Relaxed structures from a DFT study of these cases:
- tetrakis(dimethylamido)hafnium adsorbed on a full inhibitor layer of 1,2,4-triazole (bound by triazole + NH2* → C2H2N3* + NH3; 3.4 per nm²) on amorphous Si3N4 with 4.3 NH2 and 4.3 NH per nm²
- the reaction [C2H2N3]* + Hf(NMe2)4 → NMe2* + [C2H2N3]Hf(NMe2)3 (Hf(NMe2)4 = tetrakis(dimethylamido)hafnium) at a full inhibitor layer of 1,2,4-triazole (bound by triazole + NH2* → C2H2N3* + NH3; 3.4 per nm²) on amorphous Si3N4 with 4.3 NH2 and 4.3 NH per nm²
- the reaction N-H* + Hf(NMe2)4 → N-Hf(NMe2)3* + HNMe2 (Hf(NMe2)4 = tetrakis(dimethylamido)hafnium) at a full inhibitor layer of 1,2,4-triazole (bound by triazole + NH2* → C2H2N3* + NH3; 3.4 per nm²) on amorphous Si3N4 with 4.3 NH2 and 4.3 NH per nm²
- tetrakis(dimethylamido)hafnium adsorbed on a full inhibitor layer of 1,2,4-triazole (bound by triazole + NH2* → C2H2N3* + NH3; 3.4 per nm²), less one molecule per cell, on amorphous Si3N4 with 4.3 NH2 and 4.3 NH per nm²
- the reaction N-H* + Hf(NMe2)4 → N-Hf(NMe2)3* + HNMe2 (Hf(NMe2)4 = tetrakis(dimethylamido)hafnium) at a full inhibitor layer of 1,2,4-triazole (bound by triazole + NH2* → C2H2N3* + NH3; 3.4 per nm²), less one molecule per cell, on amorphous Si3N4 with 4.3 NH2 and 4.3 NH per nm²
- the reaction [C2H2N3]* + Hf(NMe2)4 → NMe2* + [C2H2N3]Hf(NMe2)3 (Hf(NMe2)4 = tetrakis(dimethylamido)hafnium) at a full inhibitor layer of 1,2,4-triazole (bound by triazole + NH2* → C2H2N3* + NH3; 3.4 per nm²), less one molecule per cell, on amorphous Si3N4 with 4.3 NH2 and 4.3 NH per nm²

They can include metastable forms and reference structures, such as a clean host or a free molecule. Learned potentials proposed many of the starting structures, and made any amorphous part.

A slab (C16H52HfN58Si31), relaxed in r2SCAN+rVV10 with the first 39 atoms held:
158
Lattice="10.7284 0 0 0.5929 10.8538 0 0 0 30" pbc="T T F"
H 2.188 4.547 6
H 5.754 2.33 6.18
H 10.494 4.261 6.169
H 3.997 7.335 6.398
H 6.981 8.052 6.418
H 3.483 2.948 6.589
H 6.258 10.457 6.727
H 5.228 4.859 6.786
Si 1.007 4.577 6.898
H 1.956 8.568 7.009
H 10.335 1.802 7.178
N 3.734 6.919 7.282
Si 5.192 1.868 7.478
N 3.711 2.662 7.536
N 8.811 6.255 7.483
H 2.967 10.382 7.474
N 5.474 0.144 7.553
H 8.732 0.884 7.606
H 11.187 8.916 7.608
N 0.959 6.191 7.706
Si 7.428 7.49 7.714
N 8.138 0.096 7.828
Si 4.791 5.75 7.882
Si 2.231 7.385 7.867
N 10.335 8.554 8.019
N 1.193 3.546 8.275
Si 10.277 6.88 8.401
N 3.258 10.443 8.433
Si 10.619 2.415 8.501
N 6.178 6.616 8.522
Si 6.697 0.455 8.707
N 6.376 2.136 8.839
Si 2.889 3.427 8.774
Si 9.291 9.658 8.783
Si 8.696 4.95 8.914
N 7.897 8.588 8.904
N 9.094 3.269 8.985
N 3.942 4.813 9.137
N 2.371 7.853 9.543
Si 2.263 0.798 9.61
N 0.545 1.152 9.573
Si 3.481 9.26 9.63
Si 7.488 3.029 9.849
N 9.8 5.958 9.789
N 7.274 4.74 9.893
N 3.086 2.263 9.989
N 4.978 8.636 10.017
Si 6.636 8.921 10.034
Si 6.426 6.201 10.219
N 7.107 10.532 10.336
N 9.649 10.549 10.306
Si 3.944 5.088 10.827
N 3.418 10.56 10.795
Si 10.528 0.277 10.908
Si 1.964 7.076 11.107
N 7.043 7.594 11.086
N 5.014 6.292 11.248
N 2.319 5.348 11.289
N 7.746 2.455 11.485
Si 10.022 5.76 11.457
Si 8.434 10.343 11.496
Si 3.668 2.46 11.605
N 4.664 3.797 11.635
Si 4.698 7.948 11.631
N 0.967 9.689 11.61
N 11.106 7.059 11.745
N 10.51 4.128 11.858
N 3.033 7.999 12.145
N 4.74 1.256 12.173
Si 4.369 10.703 12.237
N 10.477 1.366 12.297
Si 9.405 2.784 12.349
Si 1.44 4.252 12.326
N 8.973 8.868 12.326
Si 10.646 8.579 12.429
Si 6.438 1.697 12.516
N 2.219 2.72 12.544
N 8.69 6.019 12.502
Si 7.953 7.527 12.5
H 4.949 4.066 12.59
N 5.269 9.284 12.594
N 7.376 0.344 12.909
Si 2.136 9.368 12.854
Si 1.299 1.408 13.183
H 8.641 5.363 13.279
N 2.94 10.845 13.288
H 5.586 9.215 13.557
H 7.775 10.552 13.674
N 8.974 3.283 13.913
N 1.483 5.051 13.928
N 0.856 8.81 13.874
N 6.161 2.473 14.115
H 3.499 5.74 14.094
N 7.162 7.615 14.086
N 5.525 3.664 14.326
H 9.702 3.795 14.417
H 8.421 2.712 14.531
H 6.61 5.586 14.468
C 2.532 5.619 14.561
H 0.948 8.152 14.637
N 0.422 5.058 14.792
C 6.64 6.607 14.821
N 7.042 8.775 14.82
N 0.95 1.779 14.873
C 6.189 1.817 15.303
H 10.105 0.424 15.388
H 6.63 0.84 15.426
N 1.916 2.433 15.611
C 5.237 3.647 15.619
C 0.167 1.08 15.716
N 2.216 6 15.783
C 0.916 5.626 15.878
C 6.45 8.365 15.93
N 6.182 7.036 15.98
H 3.755 10.239 16.031
H 4.744 4.477 16.105
H 2.157 9.482 16.068
H 8.805 10.513 16.107
N 5.632 2.527 16.264
H 9.691 8.221 16.371
H 3.573 8.539 16.548
C 3.113 9.539 16.599
H 6.205 9.051 16.727
C 1.617 2.11 16.845
H 0.317 5.774 16.763
N 0.546 1.271 16.966
C 9 10.676 17.187
H 8.603 0.887 17.338
C 9.801 8.46 17.446
H 2.181 2.463 17.695
N 10.086 9.863 17.657
H 8.051 10.448 17.704
H 10.608 7.844 17.851
H 8.864 8.144 17.936
N 2.909 9.983 17.953
H 4.232 0.005 18.172
H 4.702 9.177 18.741
C 4.155 10.132 18.665
Hf 1.06 10.412 18.736
H 9.885 2.386 18.914
H 2.658 7.702 19.337
H 3.981 10.485 19.685
C 10.426 2.378 19.863
H 0.364 3.256 19.871
H 1.283 6.762 19.947
N 0.429 1.142 20.041
C 1.892 7.668 20.113
N 1.087 8.865 20.083
H 9.69 2.532 20.667
H 10.101 7.973 20.961
H 2.39 7.532 21.086
C 10.786 8.824 21.103
H 10.186 9.739 21.088
C 1.094 1.117 21.33
H 1.849 1.915 21.415
H 1.593 0.159 21.484
H 0.487 8.728 22.112
H 0.381 1.26 22.156

A slab (C16H52HfN58Si31), relaxed in r2SCAN+rVV10 with the first 39 atoms held:
158
Lattice="10.7284 0 0 0.5929 10.8538 0 0 0 30" pbc="T T F"
H 2.188 4.547 6
H 5.754 2.33 6.18
H 10.494 4.261 6.169
H 3.997 7.335 6.398
H 6.981 8.052 6.418
H 3.483 2.948 6.589
H 6.258 10.457 6.727
H 5.228 4.859 6.786
Si 1.007 4.577 6.898
H 1.956 8.568 7.009
H 10.335 1.802 7.178
N 3.734 6.919 7.282
Si 5.192 1.868 7.478
N 3.711 2.662 7.536
N 8.811 6.255 7.483
H 2.967 10.382 7.474
N 5.474 0.144 7.553
H 8.732 0.884 7.606
H 11.187 8.916 7.608
N 0.959 6.191 7.706
Si 7.428 7.49 7.714
N 8.138 0.096 7.828
Si 4.791 5.75 7.882
Si 2.231 7.385 7.867
N 10.335 8.554 8.019
N 1.193 3.546 8.275
Si 10.277 6.88 8.401
N 3.258 10.443 8.433
Si 10.619 2.415 8.501
N 6.178 6.616 8.522
Si 6.697 0.455 8.707
N 6.376 2.136 8.839
Si 2.889 3.427 8.774
Si 9.291 9.658 8.783
Si 8.696 4.95 8.914
N 7.897 8.588 8.904
N 9.094 3.269 8.985
N 3.942 4.813 9.137
N 2.371 7.853 9.543
Si 2.262 0.798 9.61
N 0.545 1.15 9.57
Si 3.48 9.26 9.631
Si 7.489 3.029 9.848
N 9.798 5.96 9.79
N 7.273 4.739 9.893
N 3.084 2.264 9.991
N 4.978 8.639 10.02
Si 6.637 8.921 10.035
Si 6.427 6.201 10.219
N 7.107 10.532 10.337
N 9.65 10.547 10.305
Si 3.942 5.089 10.827
N 3.416 10.562 10.796
Si 10.53 0.273 10.905
Si 1.961 7.076 11.107
N 7.046 7.593 11.084
N 5.014 6.293 11.246
N 2.315 5.346 11.283
N 7.747 2.454 11.484
Si 10.017 5.761 11.459
Si 8.435 10.345 11.497
Si 3.667 2.461 11.606
N 4.662 3.798 11.635
Si 4.694 7.947 11.631
N 0.97 9.687 11.611
N 11.104 7.059 11.748
N 10.505 4.127 11.853
N 3.031 7.997 12.147
N 4.74 1.257 12.172
Si 4.369 10.704 12.236
N 10.48 1.364 12.29
Si 9.406 2.78 12.348
Si 1.433 4.252 12.323
N 8.977 8.871 12.328
Si 10.649 8.579 12.435
Si 6.44 1.699 12.516
N 2.218 2.721 12.55
N 8.683 6.021 12.504
Si 7.954 7.532 12.499
H 4.948 4.066 12.59
N 5.269 9.283 12.594
N 7.379 0.347 12.909
Si 2.139 9.368 12.858
Si 1.297 1.405 13.181
H 8.657 5.393 13.303
N 2.945 10.845 13.294
H 5.544 9.207 13.568
H 7.778 10.553 13.673
N 8.986 3.267 13.917
N 1.466 5.062 13.918
N 0.859 8.819 13.88
N 6.167 2.482 14.113
H 3.51 5.639 14.14
N 7.145 7.639 14.075
N 5.531 3.67 14.324
H 9.698 3.812 14.408
H 6.424 5.651 14.376
H 8.465 2.679 14.547
C 2.523 5.583 14.575
N 0.379 5.145 14.743
H 0.953 8.176 14.655
C 6.501 6.662 14.752
N 7.065 8.792 14.822
N 0.92 1.759 14.869
C 6.236 1.844 15.309
H 10.152 0.31 15.365
H 6.686 0.87 15.432
N 1.785 2.524 15.618
C 5.281 3.671 15.627
C 0.142 1.042 15.702
C 0.867 5.709 15.834
N 2.189 6.003 15.779
N 6.001 7.106 15.888
C 6.375 8.409 15.885
H 4.798 4.506 16.115
H 3.172 9.301 16.092
H 8.776 10.517 16.179
N 5.703 2.564 16.275
H 9.609 8.205 16.563
H 10.974 5.912 16.693
H 6.134 9.098 16.682
C 1.44 2.24 16.851
N 0.433 1.324 16.958
H 1.939 8.446 17.038
C 2.898 8.97 17.114
H 3.847 0.315 17.242
C 8.942 10.713 17.257
H 8.561 0.925 17.379
H 3.639 8.215 17.416
C 9.681 8.496 17.629
H 1.918 2.686 17.709
N 10.001 9.897 17.784
H 7.977 10.517 17.756
N 2.813 10.072 18.039
H 10.443 7.875 18.106
H 8.711 8.24 18.088
C 4.075 10.747 18.196
H 4.859 10.07 18.575
H 9.91 2.655 18.74
Hf 0.976 10.551 18.804
H 3.399 0.721 18.905
C 10.398 2.652 19.716
H 0.351 3.519 19.755
N 0.368 1.408 19.949
H 2.884 8.307 20.097
N 0.953 9.091 20.245
H 9.622 2.831 20.476
H 1.658 7.131 20.617
C 1.98 8.183 20.694
H 9.697 9.632 20.684
H 10.062 7.923 20.961
C 10.474 8.943 21.03
C 0.976 1.41 21.269
H 1.719 2.217 21.367
H 1.481 0.462 21.465
H 2.242 8.352 21.751
H 0.229 1.563 22.062
H 10.649 9.149 22.097

A slab (C16H52HfN58Si31), relaxed in r2SCAN+rVV10 with the first 39 atoms held:
158
Lattice="10.7284 0 0 0.5929 10.8538 0 0 0 30" pbc="T T F"
H 2.188 4.547 6
H 5.754 2.33 6.18
H 10.494 4.261 6.169
H 3.997 7.335 6.398
H 6.981 8.052 6.417
H 3.483 2.948 6.589
H 6.258 10.457 6.727
H 5.228 4.859 6.786
Si 1.007 4.577 6.898
H 1.956 8.568 7.009
H 10.335 1.802 7.178
N 3.734 6.919 7.282
Si 5.192 1.868 7.478
N 3.711 2.662 7.536
N 8.811 6.255 7.483
H 2.967 10.382 7.474
N 5.474 0.144 7.553
H 8.732 0.884 7.606
H 11.187 8.916 7.608
N 0.959 6.191 7.706
Si 7.428 7.49 7.714
N 8.138 0.096 7.828
Si 4.791 5.75 7.882
Si 2.231 7.385 7.867
N 10.335 8.554 8.019
N 1.193 3.546 8.275
Si 10.277 6.88 8.401
N 3.258 10.443 8.433
Si 10.619 2.415 8.501
N 6.178 6.616 8.522
Si 6.697 0.455 8.707
N 6.376 2.136 8.839
Si 2.889 3.427 8.774
Si 9.291 9.658 8.783
Si 8.696 4.95 8.914
N 7.897 8.588 8.904
N 9.094 3.269 8.985
N 3.942 4.813 9.137
N 2.371 7.853 9.543
Si 2.255 0.794 9.611
N 0.537 1.144 9.587
Si 3.482 9.262 9.632
Si 7.483 3.03 9.824
N 9.818 5.965 9.781
N 7.277 4.742 9.897
N 3.081 2.262 9.984
N 4.978 8.633 10.02
Si 6.636 8.923 10.04
Si 6.426 6.205 10.218
N 7.124 10.53 10.341
N 9.672 10.5 10.319
Si 3.933 5.1 10.829
N 3.418 10.559 10.789
Si 10.549 0.227 10.937
Si 1.946 7.129 11.13
N 7.058 7.594 11.089
N 5.014 6.297 11.246
N 2.311 5.374 11.314
N 7.729 2.413 11.432
Si 10.05 5.774 11.442
Si 8.455 10.309 11.508
Si 3.664 2.455 11.594
N 4.65 3.798 11.627
Si 4.683 7.95 11.639
N 0.995 9.674 11.698
N 10.503 4.098 11.764
N 11.106 7.081 11.812
N 4.73 1.244 12.15
N 3.034 8.013 12.182
Si 4.35 10.692 12.237
N 10.455 1.367 12.302
Si 9.378 2.774 12.258
Si 1.419 4.21 12.253
N 8.99 8.856 12.392
Si 6.42 1.672 12.461
N 2.208 2.708 12.525
N 8.722 5.995 12.474
Si 7.987 7.496 12.483
H 4.953 4.081 12.572
Si 10.686 8.605 12.607
N 5.293 9.282 12.582
N 7.369 0.34 12.904
Si 2.129 9.363 13.041
H 8.5 5.19 13.064
Si 1.284 1.397 13.182
N 2.351 0.028 13.286
H 5.62 9.189 13.538
H 7.726 10.542 13.649
N 8.817 3.379 13.746
H 2.629 6.614 13.799
N 1.282 4.974 13.89
N 6.136 2.488 14.063
N 7.302 7.495 14.141
N 0.865 8.842 14.079
H 8.125 2.883 14.279
N 5.626 3.738 14.27
H 9.574 3.736 14.336
C 1.852 6.089 14.33
H 7.48 5.447 14.748
N 0.3 4.624 14.765
H 4.913 7.512 14.848
N 7.125 8.659 14.848
N 0.927 1.809 14.861
H 5.005 10.273 14.92
C 7.347 6.478 15.036
H 9.586 1.524 15.225
H 9.428 9.971 15.169
C 6.141 1.852 15.26
H 6.489 0.837 15.382
N 1.281 6.48 15.459
C 10.537 1.844 15.612
N 1.97 2.268 15.627
C 5.372 3.762 15.568
N 3.481 8.924 15.573
C 0.343 5.54 15.698
C 4.243 7.696 15.7
C 4.308 10.099 15.749
H 3.106 0.142 15.836
H 3.593 6.826 15.757
H 9.553 7.934 16.013
H 4.971 4.64 16.052
C 7.063 8.246 16.096
N 5.679 2.622 16.226
C 9.562 9.955 16.248
N 7.209 6.911 16.273
Hf 1.596 8.549 16.422
H 10.347 10.657 16.504
H 10.429 5.522 16.566
H 4.835 7.676 16.622
N 9.975 8.595 16.659
H 4.932 10.022 16.652
H 8.642 10.27 16.747
N 10.774 2.317 16.815
C 1.387 2.548 16.772
H 6.888 8.933 16.907
H 2.752 5.474 16.95
H 1.95 2.932 17.609
N 1.576 10.099 17.836
C 2.533 5.836 17.952
N 2.003 7.189 17.981
C 9.566 8.223 18.027
H 3.592 9.434 18.06
H 2.771 0.331 18.247
H 9.792 7.172 18.194
H 8.499 8.384 18.194
H 9.841 0.146 18.346
H 1.827 5.121 18.406
C 2.914 10.201 18.436
H 3.462 5.767 18.539
H 10.127 8.81 18.746
C 0.71 10.848 18.73
H 0.524 0.991 18.929
C 1.821 7.493 19.394
H 1.375 8.468 19.549
H 2.861 10.065 19.524
H 0.624 10.348 19.712
H 1.166 6.745 19.87
H 2.774 7.461 19.944

A slab (C14H45HfN57Si31), relaxed in r2SCAN+rVV10 with the first 39 atoms held:
148
Lattice="10.7284 0 0 0.5929 10.8538 0 0 0 30" pbc="T T F"
H 2.188 4.547 6
H 5.754 2.33 6.18
H 10.494 4.261 6.169
H 3.997 7.335 6.398
H 6.981 8.052 6.417
H 3.483 2.948 6.589
H 6.258 10.457 6.727
H 5.228 4.859 6.786
Si 1.007 4.577 6.898
H 1.956 8.568 7.009
H 10.335 1.802 7.178
N 3.734 6.919 7.282
Si 5.192 1.868 7.478
N 3.711 2.662 7.536
N 8.811 6.255 7.483
H 2.967 10.382 7.474
N 5.474 0.144 7.553
H 8.732 0.884 7.606
H 11.187 8.916 7.608
N 0.959 6.191 7.706
Si 7.428 7.49 7.714
N 8.138 0.096 7.828
Si 4.791 5.75 7.882
Si 2.231 7.385 7.867
N 10.335 8.554 8.019
N 1.193 3.546 8.275
Si 10.277 6.88 8.401
N 3.258 10.443 8.433
Si 10.619 2.415 8.501
N 6.178 6.616 8.522
Si 6.697 0.455 8.707
N 6.376 2.136 8.839
Si 2.889 3.427 8.774
Si 9.291 9.658 8.783
Si 8.696 4.95 8.914
N 7.897 8.588 8.904
N 9.094 3.269 8.985
N 3.942 4.813 9.137
N 2.371 7.853 9.543
Si 2.252 0.797 9.611
N 0.535 1.157 9.597
Si 3.473 9.264 9.635
Si 7.488 3.028 9.844
N 9.802 5.959 9.79
N 7.276 4.74 9.899
N 3.099 2.252 9.969
N 4.973 8.64 10.015
Si 6.633 8.923 10.033
Si 6.429 6.204 10.217
N 7.115 10.529 10.336
N 9.659 10.529 10.32
Si 3.945 5.092 10.825
N 3.39 10.561 10.801
Si 10.534 0.26 10.944
Si 1.949 7.087 11.105
N 7.057 7.594 11.079
N 5.017 6.296 11.247
N 2.314 5.354 11.27
N 7.736 2.437 11.474
Si 10.021 5.761 11.461
Si 8.441 10.32 11.504
Si 3.665 2.45 11.584
N 4.655 3.793 11.63
Si 4.682 7.952 11.626
N 0.957 9.674 11.661
N 10.499 4.113 11.833
N 11.101 7.059 11.762
N 3.024 7.999 12.147
N 4.722 1.241 12.154
Si 4.337 10.696 12.243
N 10.47 1.358 12.349
Si 9.391 2.773 12.339
Si 1.439 4.224 12.264
N 8.982 8.859 12.381
Si 6.417 1.674 12.49
N 2.197 2.692 12.477
N 8.705 6.022 12.527
Si 7.955 7.521 12.499
Si 10.662 8.561 12.524
H 4.943 4.059 12.585
N 5.257 9.286 12.581
N 7.35 0.327 12.898
Si 2.109 9.344 12.922
Si 1.306 1.408 13.229
H 8.559 5.292 13.224
N 2.928 10.825 13.322
H 5.575 9.225 13.543
H 7.739 10.543 13.663
N 8.906 3.317 13.873
N 1.473 5.023 13.873
H 3.118 6.379 13.944
N 0.89 8.706 13.979
N 6.129 2.447 14.095
N 7.084 7.602 14.05
N 5.593 3.682 14.302
H 6.447 5.586 14.332
H 9.675 3.731 14.408
H 8.278 2.784 14.453
C 2.293 5.909 14.455
C 6.472 6.598 14.71
N 0.515 4.674 14.783
N 6.936 8.748 14.792
N 1.196 1.936 14.914
H 9.516 10.42 14.863
C 6.101 1.791 15.283
H 6.45 0.778 15.404
N 2.422 2.368 15.388
C 5.305 3.693 15.594
N 1.899 6.174 15.696
H 10.005 1.757 15.81
N 5.928 7.018 15.837
C 6.242 8.335 15.839
C 0.313 2.003 15.933
C 0.819 5.354 15.854
H 8.98 7.623 15.939
C 9.461 10.557 15.945
H 8.574 0.751 16.142
H 4.887 4.567 16.072
Hf 1.014 8.483 16.119
H 2.205 0.042 16.212
N 5.607 2.548 16.243
H 8.621 9.956 16.329
C 2.161 2.663 16.642
H 5.966 9.014 16.631
N 10.713 10.225 16.566
H 11.004 5.243 16.772
H 8.919 6.1 16.838
H 4.363 10.359 16.8
C 9.152 7.178 16.928
N 0.872 2.467 17.03
N 2.783 8.953 16.982
C 3.282 10.313 16.992
H 2.935 3.021 17.305
N 10.503 7.42 17.366
H 8.405 7.605 17.614
H 3.071 7.093 17.92
H 4.495 8.117 17.911
C 3.403 8.129 18.003
C 10.652 10.521 17.989
H 3.104 10.812 17.956
H 9.937 0.744 18.167
H 9.816 9.994 18.477
H 0.846 10.216 18.49
H 10.653 5.761 18.692
C 10.758 6.862 18.67
H 1.039 7.101 19.01
H 3.167 8.496 19.014
H 10.054 7.254 19.418

A slab (C16H52HfN58Si31), relaxed in r2SCAN+rVV10 with the first 39 atoms held:
158
Lattice="10.7284 0 0 0.5929 10.8538 0 0 0 30" pbc="T T F"
H 2.188 4.547 6
H 5.754 2.33 6.18
H 10.494 4.261 6.169
H 3.997 7.335 6.398
H 6.981 8.052 6.418
H 3.483 2.948 6.589
H 6.258 10.457 6.727
H 5.228 4.859 6.786
Si 1.007 4.577 6.898
H 1.956 8.568 7.009
H 10.335 1.802 7.178
N 3.734 6.919 7.282
Si 5.192 1.868 7.478
N 3.711 2.662 7.536
N 8.811 6.255 7.483
H 2.967 10.382 7.474
N 5.474 0.144 7.553
H 8.732 0.884 7.606
H 11.187 8.916 7.608
N 0.959 6.191 7.706
Si 7.428 7.49 7.714
N 8.138 0.096 7.828
Si 4.791 5.75 7.882
Si 2.231 7.385 7.867
N 10.335 8.554 8.019
N 1.193 3.546 8.275
Si 10.277 6.88 8.401
N 3.258 10.443 8.433
Si 10.619 2.415 8.501
N 6.178 6.616 8.522
Si 6.697 0.455 8.707
N 6.376 2.136 8.839
Si 2.889 3.427 8.774
Si 9.291 9.658 8.783
Si 8.696 4.95 8.914
N 7.897 8.588 8.904
N 9.094 3.269 8.985
N 3.942 4.813 9.137
N 2.371 7.853 9.543
Si 2.259 0.798 9.614
N 0.542 1.152 9.573
Si 3.478 9.263 9.634
Si 7.485 3.029 9.848
N 9.806 5.956 9.784
N 7.274 4.74 9.893
N 3.084 2.264 9.991
N 4.976 8.637 10.018
Si 6.633 8.924 10.03
Si 6.424 6.2 10.215
N 7.108 10.532 10.336
N 9.653 10.541 10.304
Si 3.946 5.084 10.828
N 3.415 10.562 10.802
Si 10.524 0.287 10.916
Si 1.972 7.075 11.109
N 7.039 7.595 11.077
N 5.015 6.29 11.249
N 2.324 5.344 11.297
Si 10.037 5.759 11.449
N 7.736 2.449 11.482
Si 8.439 10.333 11.493
Si 3.663 2.453 11.609
N 4.665 3.789 11.632
Si 4.699 7.949 11.631
N 0.967 9.7 11.625
N 0.386 7.06 11.744
N 10.526 4.128 11.843
N 3.034 8.002 12.148
N 4.739 1.253 12.182
N 10.458 1.379 12.289
Si 9.404 2.794 12.333
Si 1.446 4.235 12.328
N 8.98 8.856 12.322
Si 4.357 10.704 12.253
Si 10.655 8.577 12.432
Si 6.438 1.676 12.512
N 8.702 6.014 12.483
Si 7.962 7.513 12.475
N 2.229 2.709 12.563
H 4.949 4.054 12.585
N 5.274 9.284 12.596
N 7.382 0.329 12.904
Si 2.138 9.378 12.865
H 8.597 5.307 13.213
Si 1.258 1.425 13.256
N 2.943 10.846 13.314
H 5.582 9.208 13.56
H 7.794 10.542 13.677
N 8.925 3.395 13.855
N 1.502 5.058 13.938
N 0.863 8.799 13.883
N 6.185 2.437 14.134
H 3.54 5.689 14.08
N 7.149 7.584 14.054
N 5.512 3.602 14.362
H 9.692 3.821 14.378
H 6.526 5.57 14.387
H 8.331 2.862 14.468
C 2.565 5.631 14.541
H 0.986 8.114 14.618
H 9.695 0.886 14.833
N 0.813 1.899 14.826
N 0.434 5.164 14.782
C 6.6 6.579 14.767
N 7.102 8.724 14.819
H 2.707 2.744 15.185
C 6.375 1.832 15.335
H 6.884 0.886 15.474
C 10.426 1.295 15.53
C 1.87 2.314 15.737
C 5.361 3.63 15.678
N 2.251 6.104 15.735
C 0.935 5.791 15.832
C 6.521 8.309 15.933
N 6.19 6.994 15.951
H 3.303 8.515 15.967
H 0.035 0.477 16.177
H 9.933 2.039 16.168
H 4.883 4.461 16.178
H 9.451 8.656 16.21
H 2.41 10.02 16.227
H 2.246 1.475 16.335
N 5.878 2.56 16.321
H 1.49 3.076 16.428
H 4.156 9.994 16.478
C 3.234 9.405 16.609
H 0.329 6.028 16.694
H 6.361 8.986 16.756
C 9.497 9.445 16.944
N 8.592 10.427 17.052
H 4.006 7.18 17.8
N 10.48 9.551 17.832
N 3.014 9.033 17.994
C 8.483 0.318 18.06
H 3.242 2.187 18.345
H 8.007 1.215 18.426
C 3.976 8.053 18.461
H 4.993 8.473 18.501
H 3.733 0.506 18.624
N 10.205 10.691 18.564
C 3.173 1.342 19.046
Hf 1.571 9.975 19.04
H 1.018 2.923 19.071
N 1.794 0.963 19.296
H 3.721 7.726 19.471
C 1.033 2.094 19.795
H 0.806 7.437 19.777
H 3.674 1.655 19.973
H 10.729 1.811 20.007
H 1.47 2.487 20.725
C 1.071 7.728 20.803
N 1.565 9.092 20.841
H 1.828 7.01 21.152
H 10.9 7.598 21.422
H 2.32 10.538 22.143
C 1.948 9.513 22.168
H 2.741 8.871 22.578
H 1.1 9.47 22.866

A slab (C8H32N52Si31), relaxed in r2SCAN+rVV10 with the first 39 atoms held:
123
Lattice="10.7284 0 0 0.5929 10.8538 0 0 0 30" pbc="T T F"
H 2.188 4.547 6
H 5.754 2.33 6.18
H 10.494 4.261 6.169
H 3.997 7.335 6.398
H 6.981 8.052 6.417
H 3.483 2.948 6.589
H 6.258 10.457 6.727
H 5.228 4.859 6.786
Si 1.007 4.577 6.898
H 1.956 8.568 7.009
H 10.335 1.802 7.178
N 3.734 6.919 7.282
Si 5.192 1.868 7.478
N 3.711 2.662 7.536
N 8.811 6.255 7.483
H 2.967 10.382 7.474
N 5.474 0.144 7.553
H 8.732 0.884 7.606
H 11.187 8.916 7.608
N 0.959 6.191 7.706
Si 7.428 7.49 7.714
N 8.138 0.096 7.828
Si 4.791 5.75 7.882
Si 2.231 7.385 7.867
N 10.335 8.554 8.019
N 1.193 3.546 8.275
Si 10.277 6.88 8.401
N 3.258 10.443 8.433
Si 10.619 2.415 8.501
N 6.178 6.616 8.522
Si 6.697 0.455 8.707
N 6.376 2.136 8.839
Si 2.889 3.427 8.774
Si 9.291 9.658 8.783
Si 8.696 4.95 8.914
N 7.897 8.588 8.904
N 9.094 3.269 8.985
N 3.942 4.813 9.137
N 2.371 7.853 9.543
Si 2.259 0.798 9.612
N 0.543 1.151 9.569
Si 3.479 9.262 9.633
Si 7.487 3.029 9.846
N 9.802 5.958 9.787
N 7.274 4.74 9.893
N 3.08 2.266 9.994
N 4.978 8.639 10.019
Si 6.635 8.923 10.033
Si 6.427 6.201 10.217
N 7.108 10.532 10.336
N 9.654 10.543 10.302
Si 3.944 5.085 10.828
N 3.416 10.562 10.798
Si 10.526 0.285 10.912
Si 1.968 7.074 11.108
N 7.044 7.594 11.083
N 5.016 6.29 11.248
N 2.322 5.343 11.297
N 7.737 2.449 11.478
Si 10.03 5.761 11.454
Si 8.441 10.34 11.491
Si 3.654 2.454 11.614
N 4.658 3.79 11.637
Si 4.695 7.948 11.628
N 0.97 9.698 11.617
N 11.111 7.062 11.742
N 10.52 4.13 11.849
N 3.034 8 12.146
N 4.735 1.254 12.18
Si 4.358 10.702 12.248
N 10.46 1.375 12.285
Si 9.406 2.79 12.337
Si 1.443 4.237 12.333
N 8.981 8.867 12.325
Si 10.655 8.58 12.431
Si 6.434 1.684 12.499
N 8.699 6.023 12.498
Si 7.963 7.527 12.488
N 2.221 2.708 12.572
H 4.937 4.058 12.591
N 5.275 9.282 12.594
N 7.376 0.338 12.903
Si 2.139 9.376 12.861
H 8.614 5.332 13.245
Si 1.257 1.415 13.26
N 2.948 10.84 13.311
H 5.529 9.196 13.572
H 7.767 10.539 13.658
N 8.936 3.366 13.87
N 1.498 5.062 13.936
N 0.865 8.802 13.877
N 6.185 2.453 14.119
H 3.512 5.766 14.068
N 7.151 7.617 14.072
H 6.43 5.624 14.323
N 5.512 3.613 14.356
H 9.708 3.793 14.386
H 8.37 2.808 14.486
C 2.543 5.674 14.535
H 0.975 8.131 14.625
C 6.514 6.624 14.726
H 9.726 0.76 14.81
N 0.8 1.842 14.841
N 0.43 5.132 14.785
N 7.089 8.747 14.853
H 2.648 2.776 15.218
C 6.376 1.844 15.316
H 6.887 0.9 15.419
C 10.459 1.132 15.527
C 5.361 3.632 15.673
N 2.216 6.141 15.726
C 1.856 2.254 15.758
C 0.913 5.779 15.83
N 6.036 7.032 15.886
C 6.414 8.334 15.914
H 0.115 0.272 16.09
H 9.956 1.804 16.234
H 4.882 4.46 16.178
H 2.304 1.398 16.279
N 5.879 2.558 16.308
H 1.45 2.939 16.51
H 11.03 5.997 16.693
H 6.189 8.999 16.734
